Relaxed structures from a DFT study of the aqueous cleavage of the Si-O bond of Si(CH2SiH3)(OH)2-OSiH3 (a cluster model of a low-k film or a silane's monolayer) by H3PO4; 3 further explicit waters

They can include metastable forms and fragments. Learned potentials proposed many of the starting structures.

The reactants' complex (1 C, 19 H, 10 O, 1 P and 3 Si atoms, singlet), relaxed in B3LYP-D4 in a continuum of water:
34
pbc="F F F"
O 1.56 0.07 0.58
Si 1.185 1.01 -0.709
O -0.079 2.009 -0.302
C 2.691 1.915 -1.256
Si 4.159 0.873 -1.788
O 0.58 0.125 -1.941
Si -0.111 -1.26 -2.494
O -0.776 -0.872 1.56
P -2.037 -0.068 1.593
O -2.046 1.021 2.727
O -2.308 0.664 0.219
O -3.327 -0.873 1.892
O -3.529 -3.14 0.77
O -0.226 2.906 2.283
O -0.858 -3.513 0.832
H 0.778 -0.332 1.034
H -0.035 2.463 0.575
H 3.019 2.581 -0.438
H 2.409 2.563 -2.104
H 5.261 1.74 -2.28
H 4.675 0.065 -0.653
H 3.776 -0.056 -2.883
H 0.44 -2.429 -1.767
H -1.579 -1.209 -2.299
H 0.196 -1.383 -3.938
H -0.529 3.814 2.449
H -1.358 1.746 2.621
H -1.526 1.207 -0.098
H -3.859 -3.062 -0.139
H -2.571 -3.399 0.686
H -0.732 -2.562 1.065
H 0.587 2.805 2.805
H -3.429 -1.79 1.414
H -0.4 -3.63 -0.014

The products' complex (1 C, 19 H, 10 O, 1 P and 3 Si atoms, singlet), relaxed in B3LYP-D4 in a continuum of water:
34
pbc="F F F"
O -2.103 1.415 0.903
Si -0.532 0.986 0.841
O -0.143 0.304 2.288
C 0.665 2.326 0.475
Si 2.486 1.879 0.366
O -3.026 1.456 -1.653
Si -2.523 2.594 -2.751
O -2.138 -1.026 -1.939
P -1.069 -1.408 -0.979
O -1.669 -2.226 0.21
O 0.07 -2.227 -1.657
O -0.341 -0.153 -0.363
O 1.799 -1.687 2.106
O -0.116 -3.578 1.72
O 2.349 -2.193 -0.518
H -2.562 1.526 0.033
H -0.827 -0.186 2.772
H 0.55 3.108 1.247
H 0.372 2.781 -0.488
H 2.724 0.88 -0.707
H 3.286 3.092 0.057
H 2.971 1.315 1.65
H -1.041 2.619 -2.84
H -3.081 2.313 -4.097
H -3.018 3.898 -2.256
H -2.758 0.507 -1.82
H -1.021 -2.766 0.802
H 2.478 -1.678 2.798
H 2.223 -1.957 0.435
H 1.221 -0.91 2.274
H 0.651 -2.989 1.931
H 0.261 -4.333 1.242
H 2.87 -1.466 -0.894
H 0.992 -2.219 -1.187

An intermediate (1 C, 19 H, 10 O, 1 P and 3 Si atoms, singlet), relaxed in B3LYP-D4 in a continuum of water:
34
pbc="F F F"
O -0.927 0.703 1.482
Si -0.72 0.564 -0.189
O -1.204 -0.868 -0.95
C 0.4 1.778 -1.069
Si 0.811 1.322 -2.835
O -2.24 1.329 -0.54
Si -2.941 2.682 -1.103
O 0.482 -2.636 1.459
P 1.49 -1.764 0.628
O 1.92 -2.625 -0.584
O 2.811 -1.591 1.439
O 0.901 -0.428 0.265
O 0.195 -2.608 -2.432
O -0.346 -1.079 3.371
O 2.345 -0.639 3.785
H -1.74 1.188 1.693
H -2.104 -0.779 -1.299
H -0.062 2.779 -1.09
H 1.355 1.874 -0.53
H 1.625 0.08 -2.896
H 1.588 2.404 -3.497
H -0.421 1.099 -3.638
H -2.604 3.865 -0.263
H -2.518 2.983 -2.497
H -4.416 2.506 -1.089
H 0.085 -2.147 2.254
H 1.254 -2.649 -1.384
H 2.684 -1.18 2.372
H -0.389 -1.931 -1.995
H 0.531 -2.184 -3.237
H -0.643 -0.361 2.745
H -1.092 -1.277 3.956
H 2.527 0.311 3.858
H 1.362 -0.721 3.813

An intermediate (1 C, 19 H, 10 O, 1 P and 3 Si atoms, singlet), relaxed in B3LYP-D4 in a continuum of water:
34
pbc="F F F"
O 0.998 0.466 1.797
Si -0.293 0.945 0.283
O -1.471 0.632 1.428
C 0.63 2.549 0.164
Si 2.046 2.492 -1.066
O -1.35 1.167 -1.07
Si -2.537 2.195 -1.561
O -0.384 -0.745 -2.742
P 0.083 -1.521 -1.447
O -1.193 -2.279 -0.939
O 1.234 -2.398 -1.757
O 0.428 -0.443 -0.371
O 1.116 -2.069 2.414
O -1.574 -2.169 1.629
O 2.673 -3.193 0.455
H 0.859 0.96 2.62
H -2.381 0.811 1.143
H 1.044 2.861 1.135
H -0.056 3.34 -0.179
H 1.562 2.069 -2.405
H 2.667 3.835 -1.203
H 3.097 1.538 -0.629
H -3.068 1.691 -2.849
H -3.625 2.233 -0.55
H -2.007 3.569 -1.746
H -0.894 0.055 -2.464
H -1.353 -2.31 0.064
H 1.669 -2.518 1.725
H 0.192 -2.326 2.215
H 1.055 -0.516 2.051
H -1.687 -1.201 1.759
H -2.366 -2.593 1.996
H 2.699 -4.162 0.476
H 2.188 -2.967 -0.374
